Relaxed point defects in Tb2Ge2O7 (Fd-3m)

Each is one defect in a periodic cell, named by the atoms that it adds and removes. Nearby atoms may have rearranged, and its site needn't be the most stable one. Unless it was free, the lattice is the bulk crystal's, which may come from another functional.

F in place of one O atom (FGe16O55Tb16, charge -1), loosely relaxed in r2SCAN+rVV10:
88
Lattice="0 9.9204 0 -9.9204 0 0 0 0 9.9204" pbc="T T T"
Ge -7.558 2.438 0.046
Tb -9.901 4.985 0.001
Ge -4.963 4.959 0.024
Ge -2.477 7.434 0.006
Tb -7.423 7.469 0.004
O -1.225 8.684 0.774
O -6.134 3.771 0.856
O -3.66 1.254 1.228
O -0.704 1.275 1.21
O -3.69 4.237 1.248
O -5.7 6.24 1.243
O -8.667 6.272 1.242
O -3.709 8.208 1.245
O -8.619 9.234 1.21
O -1.711 6.215 1.257
F -6.206 1.05 1.432
O -8.845 3.553 1.373
O -1.341 3.682 1.763
O -6.244 8.62 1.771
Tb -7.434 4.961 2.448
Tb -2.459 0.009 2.475
Ge -0.006 2.531 2.486
Tb -4.847 2.573 2.473
Ge -2.476 4.976 2.494
Ge -4.958 7.44 2.493
Tb -0.014 7.429 2.49
Ge -7.441 9.831 2.573
O -8.617 1.275 3.171
O -3.713 6.209 3.257
O -1.225 1.711 3.721
O -6.18 3.723 3.71
O -1.226 5.725 3.721
O -4.192 8.689 3.716
O -1.249 8.676 3.726
O -6.244 0.714 3.784
O -9.182 3.675 3.82
O -3.24 3.742 3.753
O -6.186 6.681 3.756
O -8.244 8.652 3.754
O -3.709 1.239 4.196
O -8.681 6.191 4.217
Tb -7.423 2.479 4.937
Ge -2.477 2.478 4.971
Ge -9.919 4.954 4.981
Tb -4.983 4.954 4.989
Ge -7.441 7.414 4.991
Tb -2.48 7.438 4.967
Ge -4.957 9.912 4.964
Tb -0.016 9.912 4.975
O -1.27 3.736 5.723
O -6.185 8.648 5.722
O -8.667 1.242 6.138
O -5.701 1.24 6.164
O -1.709 1.228 6.19
O -3.724 3.232 6.209
O -8.681 4.206 6.209
O -6.683 6.181 6.223
O -3.72 6.198 6.208
O -0.766 6.199 6.205
O -8.68 8.188 6.215
O -3.713 9.146 6.195
O -6.206 3.709 6.696
O -1.226 8.683 6.681
Tb -7.429 0.031 7.45
Tb -9.903 2.487 7.422
Ge -4.963 2.457 7.445
Ge -2.476 9.91 7.428
Ge -7.456 4.94 7.463
Tb -2.488 4.945 7.457
Ge -9.918 7.423 7.451
Tb -4.984 7.418 7.451
O -3.69 1.236 8.169
O -8.68 6.196 8.199
O -6.134 1.627 8.634
O -1.341 0.721 8.723
O -8.251 3.737 8.668
O -4.2 3.712 8.692
O -1.218 3.733 8.674
O -6.205 5.709 8.694
O -1.27 6.68 8.668
O -9.183 8.585 8.73
O -6.179 8.69 8.683
O -3.238 8.651 8.662
O -8.846 1.11 8.851
O -3.723 6.196 9.172
Tb -4.85 0.007 9.829
Tb -2.44 2.492 9.912
Ge -0.006 9.918 9.874

F in place of one O atom (FGe16O55Tb16, charge +1), loosely relaxed in r2SCAN+rVV10:
88
Lattice="0 9.9204 0 -9.9204 0 0 0 0 9.9204" pbc="T T T"
Ge -9.919 0 -0.001
Ge -4.96 4.959 -0.001
Ge -2.481 7.438 -0.001
O -6.2 3.719 0.792
O -1.24 8.679 0.756
O -6.675 1.243 1.242
O -3.718 1.236 1.236
O -0.756 1.239 1.24
O -8.675 3.244 1.243
O -3.724 4.193 1.242
O -8.681 6.202 1.237
O -5.726 6.195 1.243
O -1.724 6.198 1.24
O -3.721 8.194 1.24
O -8.68 9.163 1.24
O -1.24 3.719 1.726
O -6.2 8.679 1.726
Tb -4.919 2.437 2.436
Tb -7.483 4.998 2.437
Ge -7.44 -0.001 2.479
Ge -9.919 2.479 2.479
Ge -2.481 4.959 2.478
Ge -4.961 7.438 2.479
Tb -0.008 7.447 2.471
Tb -2.474 9.912 2.47
O -8.676 1.243 3.245
O -3.725 6.194 3.246
O -6.199 0.792 3.718
O -1.24 1.728 3.718
O -9.128 3.72 3.718
F -6.204 3.715 3.714
O -3.274 3.718 3.717
O -1.24 5.71 3.718
O -6.2 6.644 3.718
O -8.192 8.679 3.718
O -4.208 8.679 3.719
O -1.238 8.681 3.715
O -3.724 1.242 4.192
O -8.676 6.194 4.192
Ge -4.959 0 4.958
Tb -7.478 2.437 5
Ge -2.482 2.479 4.959
Ge -9.919 4.959 4.959
Tb -4.927 4.993 4.991
Ge -7.439 7.438 4.957
Tb -2.466 7.453 4.961
Tb -0.008 9.911 4.964
O -1.24 3.719 5.709
O -6.2 8.679 5.709
O -8.681 1.236 6.201
O -5.727 1.243 6.194
O -1.723 1.24 6.198
O -3.725 3.247 6.194
O -8.676 4.192 6.195
O -6.672 6.195 6.194
O -3.72 6.201 6.199
O -0.758 6.198 6.198
O -8.679 8.195 6.197
O -3.721 9.161 6.198
O -6.2 3.719 6.644
O -1.24 8.679 6.681
Ge -2.482 0.001 7.437
Ge -4.96 2.479 7.437
Tb -0.008 2.473 7.446
Ge -7.44 4.959 7.438
Ge -9.919 7.437 7.437
Tb -7.446 9.908 7.448
Tb -2.469 4.961 7.45
Tb -4.959 7.453 7.452
O -3.722 1.24 8.194
O -8.679 6.198 8.194
O -1.24 0.757 8.678
O -6.201 1.727 8.678
O -8.192 3.718 8.678
O -4.208 3.72 8.677
O -1.239 3.717 8.682
O -6.199 5.71 8.678
O -1.24 6.68 8.678
O -9.162 8.679 8.678
O -6.202 8.681 8.682
O -3.237 8.679 8.678
O -8.679 1.24 9.162
O -3.721 6.198 9.16
Ge -7.44 2.479 9.919
Tb -2.474 2.469 9.912
Tb -0.006 4.968 9.911
Tb -7.445 7.447 9.911
Tb -4.953 9.912 9.91
